Relaxed structures: In0.75Ga0.25As/Al0.625Ga0.375As0.5Sb0.5 on In0.25Al0.75As(001)

Each layer is strained to the substrate's lattice, and an alloy is one quasirandom cell.

Bulk Al0.625Ga0.375As0.5Sb0.5, strained in its (001) plane (10 Al, 8 As, 6 Ga and 8 Sb atoms), relaxed in r2SCAN+rVV10:
32
Lattice="8.1614 0 0 0 8.1614 0 0 0 12.033" pbc="T T T"
Al 3.975 4.082 0.651
Ga 0.109 4.186 0.758
Ga 4.074 8.15 0.764
Al 0.004 8.059 0.865
As 2.083 4.116 2.2
Sb 6.1 4.107 2.212
As 2.072 8.132 2.203
As 6.088 8.114 2.204
Ga 2.051 2.04 3.547
Ga 6.123 1.92 3.645
Al 2.144 6.129 3.638
Ga 6.02 6.223 3.759
Sb 0.037 1.999 5.199
Sb 4.053 2.012 5.199
Sb 0.029 6.159 5.211
As 4.034 6.169 5.19
Al 4.076 4.21 6.639
Al 8.154 4.077 6.773
Al 3.97 8.049 6.757
Ga 0.111 8.16 6.871
Sb 2.08 4.109 8.329
Sb 6.07 4.123 8.332
As 2.084 8.116 8.324
Sb 6.095 8.131 8.314
Al 2.151 1.919 9.779
Al 5.993 2.039 9.898
Al 2.044 6.228 9.892
Al 6.128 6.135 10.008
Sb 0.027 2.015 11.337
As 4.032 2.001 11.349
As 0.041 6.166 11.346
As 4.048 6.154 11.337

A superlattice of the two layers (13 Al, 36 As, 16 Ga, 19 In and 12 Sb atoms), relaxed in r2SCAN:
96
Lattice="8.1614 0 0 0 8.1614 0 0 0 36.625" pbc="T T T"
Ga 4.078 4.151 0.663
In 4.054 8.082 0.697
In 8.158 4.091 0.799
In 0.034 8.152 0.838
As 2.182 4.115 2.228
As 5.974 4.105 2.213
As 6.074 8.148 2.314
As 2.097 8.132 2.384
In 6.028 2.069 3.849
In 2.134 2.082 3.87
In 6.053 6.101 3.894
In 2.119 6.081 3.959
As 8.154 2.06 5.33
As 8.14 6.108 5.419
As 4.089 2.05 5.597
As 4.119 6.118 5.649
Ga 4.098 0.026 7.005
In 8.131 0.036 6.966
Ga 4.103 4.062 7.007
In 8.131 4.05 6.977
As 2.134 0.004 8.433
As 2.129 4.077 8.415
As 6.014 0.101 8.53
As 6.025 3.989 8.511
In 2.09 2.054 10.027
Ga 6.052 2.063 10.016
In 2.107 6.107 10.023
In 6.062 6.11 10.02
As 8.051 2.046 11.421
As 0.002 6.123 11.523
As 4.174 2.132 11.599
As 4.088 6.026 11.707
In 4.115 0.029 13.142
In 8.123 0.031 13.07
Ga 4.103 4.05 13.138
In 8.143 4.055 13.082
As 2.015 0.029 14.645
As 2.123 4.042 14.584
As 6.042 4.068 14.63
As 6.145 0.01 14.741
In 2.056 6.112 16.184
In 2.035 2.041 16.259
In 6.128 2.072 16.304
In 6.112 6.088 16.273
As 0.034 6.121 17.839
As 4.064 2.026 17.882
As 0.019 2.052 17.913
As 4.052 6.128 17.86
Ga 0.081 4.116 19.247
Al 3.992 4.079 19.201
Al 0.01 8.14 19.256
Ga 4.072 8.156 19.266
As 2.06 4.102 20.686
Sb 6.109 4.092 20.74
As 2.045 8.145 20.661
As 6.117 8.125 20.658
Ga 2.047 2.035 22.031
Ga 6.125 1.897 22.142
Al 2.117 6.135 22.094
Ga 6.048 6.24 22.227
As 4.033 6.178 23.628
Sb 0.041 1.994 23.685
Sb 4.049 2.009 23.679
Sb 0.035 6.162 23.699
Al 4.075 4.224 25.093
Al 8.15 4.075 25.248
Al 3.973 8.042 25.217
Ga 0.122 0 25.35
Sb 2.083 4.109 26.79
Sb 6.064 4.127 26.799
As 2.095 8.111 26.786
Sb 6.098 8.13 26.773
Al 2.151 1.913 28.234
Al 2.045 6.229 28.348
Al 5.99 2.035 28.355
Al 6.133 6.142 28.467
Sb 0.029 2.002 29.794
As 4.029 1.99 29.795
As 0.047 6.182 29.804
As 4.049 6.159 29.781
Al 3.971 4.08 31.102
Ga 0.123 4.189 31.221
Ga 4.076 8.145 31.251
Al 0.007 8.057 31.382
Sb 6.099 4.106 32.632
As 2.094 4.121 32.66
As 2.094 8.123 32.714
As 6.071 8.101 32.712
Ga 2.065 2.059 34.02
Ga 6.117 1.955 34.094
Al 2.173 6.103 34.141
Ga 5.982 6.165 34.232
Sb 0.03 2.022 35.619
Sb 0.014 6.139 35.613
Sb 4.07 2.106 35.668
As 4.046 6.04 35.717
